Relaxed surfaces of TaPt9Ga2 (P-3m1)

Miller indices refer to the conventional cell with roughly a = 5.6 Å, c = 6.8 Å. A slab's termination, or an adsorbate's site, needn't be the most stable one. Unless it was free, the lattice is the bulk crystal's, which may come from another functional.

A (0001) slab (4 Ga, 18 Pt and 2 Ta atoms), relaxed in r2SCAN:
24
Lattice="5.5663 0 0 -2.7832 4.8206 0 0 0 26.183" pbc="T T F"
Ga 2.783 1.607 7.394
Pt 0 1.577 7.467
Pt -1.417 4.032 7.467
Pt 1.417 4.032 7.467
Ta 0 0 9.61
Pt -1.389 2.412 9.741
Pt 1.389 2.412 9.741
Pt 0 4.818 9.741
Ga 0 3.214 11.949
Pt 1.382 0.798 11.961
Pt 4.185 0.798 11.961
Pt 2.783 3.225 11.961
Pt 0 1.595 14.222
Ga 2.783 1.607 14.234
Pt -1.402 4.023 14.222
Pt 1.402 4.023 14.222
Pt 2.783 0.003 16.442
Pt 1.394 2.409 16.442
Pt 4.172 2.409 16.442
Ta 0 0 16.573
Pt 1.366 0.789 18.716
Pt 4.2 0.789 18.716
Pt 2.783 3.243 18.716
Ga 0 3.214 18.79

A (0001) slab with H added as an adsorbate (4 Ga, 1 H, 18 Pt and 2 Ta atoms), relaxed in r2SCAN with the first 16 atoms held:
25
Lattice="5.5663 0 0 -2.7832 4.8206 0 0 0 26.183" pbc="T T F"
Ga 2.783 1.607 6.144
Pt 0 1.577 6.217
Pt -1.417 4.032 6.217
Pt 1.417 4.032 6.217
Ta 0 0 8.36
Pt -1.389 2.412 8.491
Pt 1.389 2.412 8.491
Pt 0 4.818 8.491
Pt 1.382 0.798 10.711
Pt 4.185 0.798 10.711
Ga 0 3.214 10.699
Pt 2.783 3.225 10.711
Pt 0 1.595 12.972
Ga 2.783 1.607 12.984
Pt -1.402 4.023 12.972
Pt 1.402 4.023 12.972
Pt 2.745 0.007 15.203
Pt 1.418 2.442 15.204
Pt 4.189 2.374 15.204
Ta 0.002 0 15.28
Pt 4.132 0.669 17.495
Pt 1.301 0.909 17.493
Ga 0 3.213 17.454
Pt 2.922 3.241 17.495
H 2.772 4.81 18.521

A (0001) slab with S added as an adsorbate (4 Ga, 18 Pt, 1 S and 2 Ta atoms), relaxed in r2SCAN with the first 16 atoms held:
25
Lattice="5.5663 0 0 -2.7832 4.8206 0 0 0 26.183" pbc="T T F"
Ga 2.783 1.607 6.144
Pt 0 1.577 6.217
Pt -1.417 4.032 6.217
Pt 1.417 4.032 6.217
Ta 0 0 8.36
Pt -1.389 2.412 8.491
Pt 1.389 2.412 8.491
Pt 0 4.818 8.491
Pt 1.382 0.798 10.711
Pt 4.185 0.798 10.711
Ga 0 3.214 10.699
Pt 2.783 3.225 10.711
Pt 0 1.595 12.972
Ga 2.783 1.607 12.984
Pt -1.402 4.023 12.972
Pt 1.402 4.023 12.972
Ta 0 0 15.223
Pt 2.753 0.013 15.21
Pt 1.418 2.43 15.21
Pt 4.179 2.378 15.21
Ga 0 3.214 17.363
Pt 4.101 0.658 17.529
Pt 1.302 0.94 17.529
Pt 2.946 3.223 17.529
S 0 0 19.233

A (0001) slab with S added as an adsorbate (4 Ga, 18 Pt, 1 S and 2 Ta atoms), relaxed in r2SCAN with the first 16 atoms held:
25
Lattice="5.5663 0 0 -2.7832 4.8206 0 0 0 26.183" pbc="T T F"
Ga 2.783 1.607 6.144
Pt 0 1.577 6.217
Pt -1.417 4.032 6.217
Pt 1.417 4.032 6.217
Ta 0 0 8.36
Pt -1.389 2.412 8.491
Pt 1.389 2.412 8.491
Pt 0 4.818 8.491
Pt 1.382 0.798 10.711
Pt 4.185 0.798 10.711
Ga 0 3.214 10.699
Pt 2.783 3.225 10.711
Pt 0 1.595 12.972
Ga 2.783 1.607 12.984
Pt -1.402 4.023 12.972
Pt 1.402 4.023 12.972
Pt 1.392 2.343 15.174
Pt 4.174 2.343 15.174
Pt 0 4.729 15.285
Ta 2.783 4.765 15.26
Pt 2.783 3.193 17.393
Pt 1.399 0.769 17.48
Pt 4.168 0.769 17.48
Ga 0 3.562 18.005
S 0 1.593 19.185

A (0001) slab (4 Ga, 18 Pt and 2 Ta atoms), relaxed in HSE06+D4 with the first 16 atoms held:
24
Lattice="5.5663 0 0 -2.7832 4.8206 0 0 0 26.183" pbc="T T F"
Ga 2.783 1.607 6.144
Pt 0 1.577 6.217
Pt -1.417 4.032 6.217
Pt 1.417 4.032 6.217
Ta 0 0 8.36
Pt -1.389 2.412 8.491
Pt 1.389 2.412 8.491
Pt 0 4.818 8.491
Pt 1.382 0.798 10.711
Pt 4.185 0.798 10.711
Ga 0 3.214 10.699
Pt 2.783 3.225 10.711
Pt 0 1.595 12.972
Ga 2.783 1.607 12.984
Pt -1.402 4.023 12.972
Pt 1.402 4.023 12.972
Pt 2.783 0.003 15.158
Pt 1.394 2.409 15.158
Pt 4.172 2.409 15.158
Ta 0 0 15.255
Pt 1.365 0.788 17.397
Pt 4.202 0.788 17.397
Ga 0 3.214 17.402
Pt 2.783 3.245 17.397

A (0001) slab with S added as an adsorbate (4 Ga, 18 Pt, 1 S and 2 Ta atoms), relaxed in HSE06+D4 with the first 16 atoms held:
25
Lattice="5.5663 0 0 -2.7832 4.8206 0 0 0 26.183" pbc="T T F"
Ga 2.783 1.607 6.144
Pt 0 1.577 6.217
Pt -1.417 4.032 6.217
Pt 1.417 4.032 6.217
Ta 0 0 8.36
Pt -1.389 2.412 8.491
Pt 1.389 2.412 8.491
Pt 0 4.818 8.491
Pt 1.382 0.798 10.711
Pt 4.185 0.798 10.711
Ga 0 3.214 10.699
Pt 2.783 3.225 10.711
Pt 0 1.595 12.972
Ga 2.783 1.607 12.984
Pt -1.402 4.023 12.972
Pt 1.402 4.023 12.972
Ta 0 0 15.155
Pt 2.769 0.013 15.175
Pt 1.41 2.416 15.175
Pt 4.17 2.392 15.175
Ga 0 3.214 17.276
Pt 4.161 0.75 17.458
Pt 1.352 0.842 17.458
Pt 2.836 3.229 17.458
S 0 0 19.138
